Relaxed structures from a DFT study of Pd on Al's site at the 1/2⟨110⟩ edge dislocation in Al (Fm-3m)

They can include metastable forms and reference structures, such as a clean host or a free molecule. Learned potentials proposed many of the starting structures, and made any amorphous part.

The defect in the dipole's cell (Al743Pd), relaxed in PBEsol with the first 506 atoms held:
744
Lattice="44.2214 0 0 0.0733 27.8419 2.4589 0 0 9.8355" pbc="T T T"
Al 5.705 1.381 0.748
Al 17.616 1.38 0.744
Al 8.663 1.494 0.717
Al 11.652 1.538 0.703
Al 14.649 1.497 0.713
Al 29.39 0.795 0.841
Al 26.454 0.918 0.82
Al 23.516 1.069 0.798
Al 44.054 1.094 0.795
Al 2.763 1.239 0.775
Al 20.571 1.227 0.774
Al 29.549 7.71 0.784
Al 32.38 7.662 0.786
Al 35.214 7.672 0.785
Al 38.047 7.735 0.78
Al 26.724 7.805 0.781
Al 40.875 7.838 0.775
Al 23.913 7.932 0.781
Al 43.688 7.966 0.775
Al 2.254 8.104 0.787
Al 21.132 8.079 0.795
Al 18.395 8.247 0.841
Al 4.997 8.258 0.827
Al 7.69 8.405 0.917
Al 15.707 8.394 0.939
Al 10.361 8.413 1.019
Al 13.035 8.398 1.031
Al 7.086 3.719 1.524
Al 16.238 3.718 1.517
Al 10.112 3.793 1.476
Al 13.195 3.79 1.47
Al 33.798 3.027 1.644
Al 27.994 3.139 1.628
Al 30.898 3.052 1.641
Al 36.697 3.073 1.636
Al 39.597 3.172 1.621
Al 25.085 3.265 1.61
Al 42.499 3.298 1.605
Al 1.188 3.435 1.587
Al 22.164 3.411 1.589
Al 4.118 3.578 1.564
Al 19.221 3.568 1.561
Al 30.992 10.008 1.591
Al 28.193 10.083 1.593
Al 25.406 10.202 1.598
Al 0.751 10.38 1.605
Al 22.637 10.352 1.61
Al 3.505 10.539 1.625
Al 19.889 10.521 1.634
Al 25.61 17.272 1.602
Al 22.864 17.443 1.628
Al 20.097 17.596 1.641
Al 6.101 17.719 1.649
Al 17.312 17.719 1.646
Al 8.904 17.8 1.65
Al 11.71 17.828 1.65
Al 14.514 17.8 1.649
Al 6.241 10.697 1.658
Al 17.155 10.689 1.668
Al 8.977 10.79 1.696
Al 11.7 10.8 1.716
Al 14.421 10.78 1.704
Al 11.655 6.036 2.095
Al 8.524 6.027 2.199
Al 14.783 6.018 2.173
Al 5.454 5.922 2.335
Al 17.883 5.912 2.322
Al 32.364 5.342 2.441
Al 29.497 5.393 2.436
Al 35.23 5.352 2.439
Al 38.097 5.42 2.431
Al 26.625 5.492 2.425
Al 40.967 5.527 2.42
Al 23.745 5.62 2.411
Al 43.842 5.652 2.407
Al 2.512 5.784 2.388
Al 20.845 5.761 2.386
Al 26.855 12.482 2.41
Al 24.095 12.63 2.425
Al 21.346 12.799 2.448
Al 24.37 19.717 2.442
Al 22.008 26.727 2.445
Al 4.394 26.88 2.424
Al 19.069 26.879 2.423
Al 7.321 27.003 2.404
Al 16.133 27.007 2.401
Al 4.802 12.976 2.467
Al 18.598 12.964 2.473
Al 7.563 13.094 2.491
Al 10.326 13.146 2.512
Al 13.083 13.143 2.515
Al 15.841 13.085 2.497
Al 21.592 19.866 2.459
Al 18.784 19.995 2.46
Al 7.463 20.091 2.46
Al 10.297 20.148 2.455
Al 13.13 20.15 2.454
Al 15.961 20.096 2.456
Al 27.911 26.417 2.5
Al 24.955 26.569 2.469
Al 22.045 1.147 3.245
Al 1.297 1.166 3.244
Al 4.233 1.311 3.221
Al 19.095 1.305 3.219
Al 7.181 1.444 3.191
Al 16.135 1.446 3.186
Al 10.153 1.526 3.166
Al 13.155 1.528 3.164
Al 30.964 7.679 3.245
Al 33.797 7.66 3.245
Al 36.631 7.697 3.241
Al 28.135 7.753 3.241
Al 39.463 7.782 3.236
Al 25.316 7.866 3.239
Al 42.284 7.9 3.233
Al 0.865 8.034 3.237
Al 22.517 8.003 3.244
Al 25.527 14.91 3.235
Al 30.859 0.752 3.307
Al 27.922 0.852 3.29
Al 24.986 0.992 3.268
Al 3.632 8.179 3.261
Al 19.757 8.16 3.271
Al 6.349 8.34 3.325
Al 17.047 8.333 3.343
Al 22.78 15.08 3.26
Al 20.027 15.244 3.281
Al 6.145 15.385 3.292
Al 17.263 15.379 3.293
Al 8.927 15.467 3.3
Al 11.709 15.494 3.305
Al 14.488 15.464 3.302
Al 26.151 21.96 3.344
Al 23.22 22.108 3.301
Al 20.329 22.245 3.282
Al 5.983 22.359 3.272
Al 8.851 22.444 3.263
Al 14.583 22.448 3.261
Al 17.453 22.364 3.269
Al 11.717 22.477 3.258
Al 9.027 8.428 3.433
Al 11.697 8.394 3.499
Al 14.37 8.41 3.452
Al 11.652 3.796 3.923
Al 2.65 3.506 4.036
Al 20.697 3.488 4.035
Al 17.735 3.647 4
Al 5.596 3.651 4.005
Al 8.59 3.769 3.958
Al 14.726 3.768 3.95
Al 32.348 3.03 4.102
Al 35.247 3.042 4.1
Al 29.447 3.089 4.094
Al 38.147 3.118 4.088
Al 26.541 3.199 4.078
Al 41.047 3.233 4.072
Al 23.627 3.337 4.059
Al 43.952 3.366 4.055
Al 29.592 10.04 4.051
Al 26.798 10.138 4.054
Al 24.019 10.274 4.062
Al 21.261 10.434 4.079
Al 2.13 10.458 4.072
Al 4.874 10.62 4.099
Al 18.521 10.609 4.109
Al 15.787 10.747 4.146
Al 7.609 10.757 4.136
Al 24.239 17.359 4.075
Al 21.483 17.522 4.095
Al 18.706 17.662 4.103
Al 7.502 17.765 4.108
Al 10.307 17.821 4.109
Al 13.113 17.821 4.108
Al 15.914 17.766 4.107
Al 24.828 24.307 4.126
Al 21.895 24.46 4.102
Al 4.472 24.598 4.084
Al 18.979 24.6 4.082
Al 7.372 24.71 4.068
Al 16.072 24.715 4.065
Al 10.271 24.779 4.057
Al 13.17 24.782 4.056
Al 10.341 10.801 4.169
Al 13.059 10.794 4.173
Al 10.096 6.039 4.586
Al 13.213 6.032 4.57
Al 6.968 5.985 4.738
Al 16.353 5.978 4.715
Al 19.376 5.836 4.822
Al 3.973 5.853 4.828
Al 11.724 27.094 4.846
Al 33.797 5.339 4.899
Al 28.062 5.438 4.89
Al 30.931 5.361 4.898
Al 36.663 5.38 4.894
Al 39.532 5.47 4.885
Al 25.187 5.554 4.878
Al 42.403 5.588 4.873
Al 1.063 5.718 4.858
Al 22.299 5.689 4.859
Al 28.239 12.423 4.863
Al 25.473 12.552 4.875
Al 22.72 12.714 4.894
Al 3.424 12.899 4.914
Al 19.973 12.884 4.919
Al 6.181 13.042 4.938
Al 17.221 13.032 4.944
Al 25.742 19.634 4.881
Al 22.986 19.793 4.912
Al 20.191 19.933 4.919
Al 6.047 20.046 4.921
Al 17.374 20.05 4.917
Al 8.88 20.126 4.916
Al 14.546 20.129 4.914
Al 11.713 20.156 4.913
Al 26.432 26.49 4.943
Al 23.481 26.648 4.915
Al 2.931 26.811 4.892
Al 20.538 26.804 4.893
Al 5.857 26.946 4.872
Al 17.601 26.947 4.871
Al 8.787 27.05 4.854
Al 14.664 27.054 4.852
Al 8.945 13.128 4.961
Al 14.462 13.121 4.967
Al 11.705 13.151 4.976
Al 8.663 1.494 5.635
Al 11.652 1.538 5.621
Al 14.649 1.497 5.631
Al 26.454 0.919 5.738
Al 23.516 1.069 5.716
Al 44.054 1.094 5.713
Al 2.763 1.239 5.692
Al 20.571 1.227 5.692
Al 5.705 1.381 5.666
Al 17.616 1.38 5.662
Al 29.549 7.71 5.702
Al 32.38 7.662 5.704
Al 35.214 7.672 5.702
Al 38.047 7.735 5.698
Al 26.724 7.805 5.698
Al 40.875 7.838 5.693
Al 23.913 7.932 5.698
Al 43.688 7.966 5.693
Al 2.254 8.104 5.704
Al 21.132 8.079 5.712
Al 4.997 8.258 5.745
Al 26.903 14.833 5.681
Al 24.154 14.994 5.707
Al 21.405 15.164 5.73
Al 4.758 15.325 5.746
Al 18.647 15.317 5.747
Al 21.772 22.178 5.749
Al 4.548 22.304 5.736
Al 18.89 22.308 5.734
Al 7.418 22.407 5.726
Al 16.018 22.412 5.723
Al 10.284 22.468 5.719
Al 13.15 22.47 5.718
Al 29.39 0.795 5.759
Al 18.395 8.247 5.759
Al 7.69 8.405 5.835
Al 7.536 15.433 5.756
Al 15.876 15.428 5.757
Al 10.318 15.488 5.762
Al 13.099 15.486 5.763
Al 24.678 22.036 5.776
Al 10.361 8.413 5.937
Al 13.035 8.397 5.948
Al 15.707 8.394 5.856
Al 7.086 3.719 6.442
Al 16.238 3.718 6.435
Al 10.112 3.792 6.393
Al 13.195 3.789 6.388
Al 27.994 3.139 6.546
Al 39.597 3.172 6.539
Al 25.085 3.265 6.528
Al 42.499 3.298 6.522
Al 1.188 3.435 6.505
Al 22.164 3.411 6.507
Al 4.118 3.578 6.481
Al 19.221 3.568 6.479
Al 30.992 10.008 6.509
Al 28.193 10.083 6.511
Al 25.406 10.202 6.516
Al 0.751 10.38 6.522
Al 22.637 10.352 6.528
Al 3.505 10.539 6.543
Al 25.61 17.272 6.52
Al 22.864 17.443 6.545
Al 20.435 24.532 6.55
Al 5.922 24.658 6.534
Al 17.525 24.662 6.532
Al 8.822 24.752 6.52
Al 11.72 24.79 6.514
Al 14.621 24.756 6.518
Al 33.798 3.027 6.561
Al 30.898 3.052 6.558
Al 36.697 3.073 6.554
Al 19.889 10.521 6.552
Al 6.241 10.697 6.576
Al 17.155 10.689 6.586
Al 8.977 10.79 6.614
Al 11.7 10.8 6.634
Al 14.421 10.78 6.622
Al 20.097 17.596 6.559
Al 6.101 17.719 6.567
Al 17.312 17.719 6.564
Al 8.904 17.8 6.567
Al 11.71 17.828 6.567
Al 14.514 17.8 6.566
Al 26.307 24.227 6.601
Al 23.359 24.385 6.572
Al 11.655 6.036 7.013
Al 8.525 6.027 7.116
Al 14.782 6.018 7.09
Al 17.883 5.912 7.24
Al 38.097 5.42 7.349
Al 26.625 5.492 7.343
Al 40.967 5.527 7.338
Al 23.745 5.62 7.328
Al 43.842 5.652 7.325
Al 2.512 5.784 7.306
Al 20.845 5.761 7.304
Al 5.454 5.922 7.253
Al 26.855 12.481 7.327
Al 24.095 12.63 7.343
Al 4.394 26.88 7.342
Al 19.069 26.879 7.341
Al 7.321 27.003 7.321
Al 16.133 27.007 7.319
Al 10.255 27.081 7.307
Al 13.195 27.084 7.307
Al 32.364 5.342 7.358
Al 29.497 5.393 7.354
Al 35.23 5.352 7.356
Al 21.346 12.799 7.365
Al 4.802 12.976 7.385
Al 18.598 12.964 7.391
Al 7.563 13.094 7.408
Al 10.326 13.146 7.43
Al 13.083 13.143 7.433
Al 15.841 13.085 7.415
Al 24.37 19.717 7.36
Al 21.592 19.866 7.376
Al 18.784 19.995 7.377
Al 7.463 20.091 7.377
Al 10.297 20.148 7.373
Al 13.13 20.15 7.372
Al 15.961 20.096 7.374
Al 27.911 26.417 7.418
Al 24.955 26.569 7.387
Al 22.008 26.727 7.363
Al 4.233 1.311 8.139
Al 19.095 1.305 8.136
Al 7.181 1.444 8.108
Al 16.135 1.446 8.104
Al 10.153 1.526 8.083
Al 13.154 1.528 8.081
Al 30.859 0.752 8.224
Al 27.922 0.852 8.207
Al 24.986 0.992 8.185
Al 22.045 1.147 8.163
Al 1.297 1.166 8.161
Al 30.964 7.68 8.162
Al 33.797 7.66 8.162
Al 36.631 7.697 8.159
Al 28.135 7.753 8.158
Al 39.463 7.782 8.153
Al 25.316 7.866 8.156
Al 42.284 7.9 8.15
Al 0.865 8.034 8.155
Al 22.518 8.003 8.161
Al 3.632 8.179 8.178
Al 19.757 8.159 8.188
Al 6.349 8.34 8.242
Al 25.527 14.91 8.153
Al 22.78 15.08 8.178
Al 20.027 15.244 8.198
Al 6.145 15.385 8.21
Al 17.263 15.379 8.211
Al 8.927 15.467 8.218
Al 11.709 15.494 8.223
Al 14.488 15.464 8.22
Al 23.22 22.108 8.219
Al 20.329 22.245 8.2
Al 5.983 22.359 8.19
Al 8.851 22.444 8.18
Al 14.583 22.448 8.178
Al 17.453 22.364 8.187
Al 11.717 22.477 8.176
Al 17.047 8.334 8.26
Al 26.151 21.96 8.262
Al 9.026 8.428 8.35
Al 11.697 8.394 8.416
Al 14.37 8.41 8.369
Al 11.652 3.796 8.841
Al 17.735 3.647 8.917
Al 5.597 3.651 8.922
Al 8.59 3.769 8.875
Al 14.726 3.768 8.867
Al 32.348 3.03 9.02
Al 35.247 3.042 9.017
Al 29.447 3.089 9.011
Al 38.147 3.118 9.005
Al 26.541 3.199 8.996
Al 41.047 3.233 8.989
Al 23.627 3.337 8.976
Al 43.952 3.366 8.972
Al 2.649 3.506 8.953
Al 20.697 3.488 8.953
Al 29.592 10.04 8.968
Al 26.798 10.138 8.971
Al 24.019 10.274 8.979
Al 21.261 10.434 8.996
Al 2.13 10.458 8.99
Al 4.874 10.62 9.017
Al 18.522 10.609 9.026
Al 24.239 17.359 8.993
Al 21.483 17.522 9.012
Al 18.706 17.662 9.021
Al 7.502 17.765 9.025
Al 10.307 17.821 9.026
Al 13.113 17.821 9.025
Al 15.914 17.766 9.024
Al 24.828 24.307 9.044
Al 21.895 24.46 9.019
Al 4.472 24.598 9.001
Al 18.979 24.6 8.999
Al 7.372 24.71 8.985
Al 16.072 24.715 8.983
Al 10.271 24.779 8.975
Al 13.17 24.782 8.974
Al 15.787 10.747 9.063
Al 7.609 10.757 9.053
Al 10.341 10.801 9.086
Al 13.059 10.794 9.09
Al 10.095 6.039 9.503
Al 13.213 6.032 9.488
Al 16.352 5.978 9.631
Al 19.376 5.836 9.739
Al 3.973 5.853 9.745
Al 6.968 5.985 9.654
Al 33.797 5.339 9.816
Al 28.062 5.438 9.807
Al 30.931 5.361 9.815
Al 36.663 5.38 9.811
Al 39.532 5.47 9.802
Al 25.187 5.554 9.795
Al 42.403 5.588 9.79
Al 1.063 5.718 9.775
Al 22.299 5.689 9.777
Al 28.239 12.423 9.78
Al 25.473 12.552 9.792
Al 22.72 12.714 9.812
Al 3.424 12.899 9.832
Al 19.973 12.884 9.837
Al 25.742 19.634 9.798
Al 22.986 19.793 9.829
Al 20.191 19.933 9.836
Al 6.047 20.046 9.838
Al 17.374 20.05 9.834
Al 8.88 20.126 9.833
Al 14.546 20.129 9.831
Al 11.713 20.156 9.83
Al 23.481 26.648 9.833
Al 2.931 26.811 9.81
Al 20.538 26.804 9.81
Al 5.857 26.946 9.79
Al 17.601 26.948 9.788
Al 8.787 27.05 9.771
Al 11.724 27.094 9.764
Al 14.664 27.054 9.77
Al 6.181 13.042 9.855
Al 17.221 13.032 9.861
Al 8.945 13.128 9.878
Al 14.462 13.122 9.884
Al 11.705 13.151 9.893
Al 26.432 26.49 9.86
Al 26.903 14.833 10.599
Al 24.154 14.994 10.624
Al 21.405 15.164 10.648
Al 7.418 22.407 10.643
Al 16.018 22.412 10.64
Al 10.284 22.468 10.636
Al 13.15 22.47 10.635
Al 4.758 15.325 10.664
Al 18.647 15.317 10.664
Al 7.536 15.433 10.673
Al 15.876 15.428 10.674
Al 10.318 15.488 10.68
Al 13.099 15.486 10.681
Al 24.677 22.036 10.693
Al 21.772 22.178 10.667
Al 4.548 22.304 10.654
Al 18.89 22.308 10.651
Al 17.525 24.662 11.449
Al 8.822 24.751 11.437
Al 11.72 24.79 11.431
Al 14.621 24.756 11.435
Al 26.307 24.227 11.519
Al 23.359 24.385 11.489
Al 20.435 24.532 11.468
Al 5.922 24.658 11.452
Al 10.255 27.081 12.225
Al 13.195 27.084 12.224
Al 35.272 0.737 0.849
Al 38.199 0.824 0.833
Al 41.124 0.946 0.812
Al 32.331 0.726 0.852
Al 31.087 17.035 1.533
Al 33.818 17.036 1.534
Al 33.797 9.99 1.589
Al 36.603 10.023 1.59
Al 39.404 10.108 1.591
Al 42.196 10.236 1.594
Al 28.348 17.111 1.567
Al 36.529 17.051 1.558
Al 39.252 17.152 1.588
Al 41.98 17.311 1.625
Al 0.525 17.458 1.635
Al 3.304 17.6 1.646
Al 32.481 19.424 2.203
Al 35.193 19.441 2.23
Pd 37.817 19.326 2.321
Al 29.796 19.412 2.29
Al 32.405 12.328 2.393
Al 35.188 12.334 2.398
Al 29.627 12.378 2.399
Al 37.967 12.403 2.404
Al 40.741 12.509 2.414
Al 43.51 12.657 2.425
Al 2.046 12.82 2.444
Al 27.105 19.546 2.39
Al 40.445 19.592 2.423
Al 1.467 26.739 2.443
Al 43.234 19.736 2.456
Al 1.811 19.868 2.465
Al 4.632 19.992 2.464
Al 30.88 26.31 2.527
Al 33.884 26.273 2.534
Al 36.869 26.315 2.519
Al 39.808 26.436 2.484
Al 42.759 26.594 2.463
Al 31.042 14.691 3.188
Al 33.798 14.669 3.181
Al 36.559 14.712 3.199
Al 28.282 14.77 3.21
Al 39.318 14.806 3.223
Al 42.078 14.934 3.245
Al 33.803 0.72 3.312
Al 36.737 0.773 3.302
Al 39.664 0.882 3.28
Al 42.589 1.02 3.262
Al 0.61 15.101 3.265
Al 3.372 15.255 3.281
Al 41.533 21.973 3.314
Al 0.231 22.115 3.296
Al 3.111 22.243 3.282
Al 38.536 21.744 3.379
Al 29.19 21.824 3.463
Al 32.319 21.784 3.595
Al 35.362 21.812 3.608
Al 32.394 9.992 4.049
Al 35.198 9.999 4.048
Al 38.004 10.059 4.048
Al 32.442 17.024 3.986
Al 35.151 17.013 4.001
Al 29.715 17.061 4.008
Al 37.888 17.093 4.016
Al 26.978 17.186 4.044
Al 40.804 10.168 4.051
Al 43.587 10.306 4.057
Al 40.64 17.198 4.069
Al 43.372 17.381 4.089
Al 1.914 17.532 4.101
Al 4.701 17.663 4.107
Al 39.914 24.157 4.134
Al 42.87 24.322 4.118
Al 1.568 24.466 4.099
Al 30.809 24.042 4.213
Al 33.859 24.04 4.244
Al 36.954 24.03 4.185
Al 27.793 24.149 4.164
Al 33.822 19.427 4.647
Al 31.134 19.408 4.697
Al 36.494 19.427 4.672
Al 28.452 19.463 4.804
Al 39.15 19.455 4.84
Al 31.016 12.346 4.855
Al 33.796 12.326 4.852
Al 36.577 12.356 4.858
Al 39.357 12.444 4.866
Al 42.129 12.582 4.878
Al 0.668 12.739 4.894
Al 41.852 19.653 4.896
Al 0.413 19.803 4.923
Al 3.22 19.932 4.923
Al 41.282 26.51 4.926
Al 44.222 26.665 4.91
Al 32.368 26.291 5
Al 35.384 26.287 4.99
Al 29.39 26.356 4.975
Al 38.341 26.377 4.961
Al 32.418 14.672 5.64
Al 35.177 14.676 5.65
Al 41.127 0.95 5.73
Al 29.66 14.721 5.656
Al 37.939 14.731 5.673
Al 40.7 14.857 5.697
Al 43.454 15.019 5.715
Al 1.99 15.18 5.732
Al 1.675 22.18 5.748
Al 32.33 0.726 5.77
Al 35.271 0.737 5.767
Al 38.199 0.82 5.752
Al 27.651 21.884 5.85
Al 40.052 21.888 5.791
Al 42.999 22.041 5.756
Al 30.764 21.792 6.004
Al 37.016 21.784 5.951
Al 33.856 21.777 6.086
Al 33.797 17.017 6.446
Al 36.523 17.047 6.448
Al 33.796 9.989 6.507
Al 36.603 10.023 6.507
Al 39.405 10.11 6.508
Al 42.198 10.233 6.512
Al 31.08 17.033 6.453
Al 28.344 17.11 6.485
Al 39.258 17.135 6.5
Al 41.996 17.301 6.54
Al 0.529 17.457 6.555
Al 3.307 17.599 6.562
Al 29.295 24.082 6.646
Al 38.442 24.1 6.624
Al 41.401 24.247 6.578
Al 0.113 24.396 6.566
Al 3.021 24.534 6.55
Al 32.34 24.026 6.702
Al 35.422 24.012 6.672
Al 32.462 19.418 7.125
Al 35.138 19.401 7.122
Al 29.787 19.413 7.209
Al 32.406 12.329 7.312
Al 35.186 12.33 7.315
Al 29.628 12.378 7.318
Al 37.968 12.394 7.322
Al 40.745 12.505 7.332
Al 43.509 12.661 7.344
Al 37.806 19.417 7.253
Al 27.102 19.546 7.308
Al 2.045 12.82 7.363
Al 40.498 19.58 7.354
Al 43.247 19.731 7.376
Al 1.818 19.867 7.382
Al 4.632 19.992 7.382
Al 36.864 26.32 7.44
Al 39.816 26.445 7.402
Al 42.756 26.592 7.374
Al 1.467 26.739 7.359
Al 30.878 26.31 7.451
Al 33.881 26.273 7.456
Al 31.039 14.691 8.106
Al 33.795 14.664 8.097
Al 36.556 14.692 8.119
Al 28.28 14.769 8.127
Al 39.324 14.782 8.147
Al 33.799 0.721 8.229
Al 36.736 0.774 8.221
Al 39.664 0.883 8.2
Al 42.591 1.021 8.18
Al 42.076 14.944 8.165
Al 0.61 15.104 8.184
Al 3.372 15.256 8.198
Al 41.561 21.985 8.222
Al 0.236 22.116 8.211
Al 3.113 22.243 8.201
Al 38.573 21.829 8.334
Al 29.19 21.827 8.379
Al 35.471 21.746 8.499
Al 32.334 21.775 8.528
Al 32.449 17.024 8.908
Al 35.164 17.004 8.916
Al 29.715 17.06 8.926
Al 37.894 17.053 8.924
Al 32.394 9.992 8.967
Al 35.199 10.001 8.967
Al 38.005 10.061 8.966
Al 40.803 10.169 8.968
Al 43.587 10.306 8.975
Al 26.978 17.185 8.963
Al 40.613 17.229 8.993
Al 43.36 17.386 9.013
Al 1.914 17.531 9.018
Al 4.701 17.663 9.025
Al 42.877 24.331 9.03
Al 1.569 24.468 9.018
Al 30.809 24.037 9.133
Al 36.943 24.038 9.115
Al 27.793 24.15 9.081
Al 39.932 24.18 9.058
Al 33.901 24.004 9.155
Al 36.473 19.337 9.65
Al 31.133 19.407 9.616
Al 33.816 19.42 9.578
Al 28.451 19.463 9.722
Al 31.017 12.348 9.773
Al 33.796 12.326 9.772
Al 36.579 12.358 9.777
Al 39.354 12.445 9.787
Al 42.128 12.583 9.796
Al 0.667 12.741 9.812
Al 39.117 19.515 9.807
Al 41.844 19.671 9.83
Al 0.41 19.801 9.838
Al 3.22 19.932 9.843
Al 41.289 26.519 9.849
Al 44.225 26.668 9.827
Al 32.38 26.278 9.912
Al 35.378 26.288 9.91
Al 29.391 26.355 9.893
Al 38.342 26.373 9.884
Al 29.66 14.722 10.575
Al 32.421 14.677 10.559
Al 35.174 14.669 10.566
Al 37.938 14.751 10.597
Al 40.701 14.856 10.612
Al 43.452 15.024 10.633
Al 1.991 15.18 10.651
Al 40.122 21.927 10.705
Al 43.018 22.055 10.676
Al 1.676 22.179 10.665
Al 27.651 21.884 10.766
Al 37.035 21.702 10.888
Al 30.759 21.792 10.92
Al 33.896 21.771 10.987
Al 38.433 24.054 11.542
Al 41.412 24.259 11.509
Al 0.113 24.399 11.484
Al 3.021 24.534 11.469
Al 32.345 24.02 11.606
Al 35.44 24.005 11.597
Al 29.292 24.084 11.565
